Relaxed structures from a DFT study of a free-standing 2.9 nm thick (110) film of Mo (Im-3m); 13 atomic layers, with 7.1 N atoms/nm² adsorbed in an ordered layer on the top face

They can include metastable forms, forms that only their symmetry keeps from distorting, and reference structures, such as a clean host or a free molecule. Many lattices were held, and may come from another functional.

A film (26 Mo and 1 N atoms), relaxed in PBEsol:
27
Lattice="1.821 2.5753 0 -3.642 2.5753 0 0 0 41.8" pbc="T T F"
Mo -0.008 0.01 7.858
Mo -0.92 2.587 7.854
Mo -1.833 1.296 9.946
Mo 0.898 1.296 9.943
Mo -0.93 2.581 12.153
Mo 1.803 2.58 12.156
Mo 0.882 1.287 14.352
Mo -0.028 3.862 14.355
Mo -0.948 2.567 16.546
Mo 1.783 2.567 16.549
Mo 0.862 1.269 18.743
Mo -0.049 3.845 18.748
Mo -0.968 2.547 20.937
Mo 1.763 2.547 20.942
Mo 0.844 1.249 23.13
Mo -0.068 3.825 23.141
Mo -0.987 2.53 25.327
Mo 1.743 2.531 25.339
Mo 0.826 1.236 27.521
Mo -0.085 3.812 27.532
Mo -0.998 2.519 29.714
Mo 1.733 2.519 29.729
Mo 0.806 1.239 31.89
Mo -0.094 3.807 31.954
Mo -1.03 2.537 34.031
Mo 1.733 2.513 34.206
N -2.377 3.489 35.216

A film (26 Mo and 1 N atoms), relaxed in PBEsol:
27
Lattice="1.821 2.5753 0 -3.642 2.5753 0 0 0 41.8" pbc="T T F"
Mo 0.002 0.015 7.82
Mo -0.907 2.589 7.816
Mo -1.819 1.302 9.908
Mo 0.914 1.302 9.905
Mo 0.001 0.015 12.118
Mo -0.907 2.589 12.116
Mo -1.819 1.303 14.318
Mo 0.913 1.302 14.316
Mo 0.002 0.015 16.515
Mo -0.908 2.59 16.511
Mo -1.818 1.302 18.716
Mo 0.913 1.302 18.711
Mo 0.002 0.015 20.914
Mo -0.909 2.59 20.909
Mo -1.819 1.303 23.116
Mo 0.911 1.304 23.105
Mo 0.002 0.015 25.317
Mo -0.91 2.591 25.304
Mo -1.82 1.303 27.512
Mo 0.911 1.303 27.5
Mo 0 0.017 29.71
Mo -0.91 2.591 29.694
Mo -1.816 1.3 31.935
Mo -2.716 3.868 31.871
Mo -0.88 2.57 34.011
Mo -0.001 0.017 34.188
N 0.465 1.619 35.198

A film (26 Mo and 1 N atoms), relaxed in r2SCAN:
27
Lattice="1.821 2.5753 0 -3.642 2.5753 0 0 0 41.8" pbc="T T F"
Mo 0.002 0.015 7.613
Mo -0.908 2.59 7.609
Mo -1.818 1.302 9.736
Mo 0.913 1.302 9.733
Mo 0.002 0.015 11.982
Mo -0.909 2.59 11.978
Mo -1.82 1.303 14.217
Mo 0.912 1.303 14.211
Mo 0.001 0.016 16.445
Mo -0.91 2.591 16.44
Mo -1.821 1.304 18.676
Mo 0.911 1.304 18.67
Mo 0 0.017 20.906
Mo -0.911 2.592 20.897
Mo -1.821 1.304 23.14
Mo 0.91 1.304 23.126
Mo 0.001 0.016 25.371
Mo -0.91 2.591 25.355
Mo -1.819 1.303 27.602
Mo 0.912 1.303 27.587
Mo 0.001 0.016 29.835
Mo -0.911 2.592 29.813
Mo -2.72 3.871 32.024
Mo -1.817 1.301 32.096
Mo -0.879 2.569 34.195
Mo -0.005 0.02 34.385
N 0.495 1.598 35.408
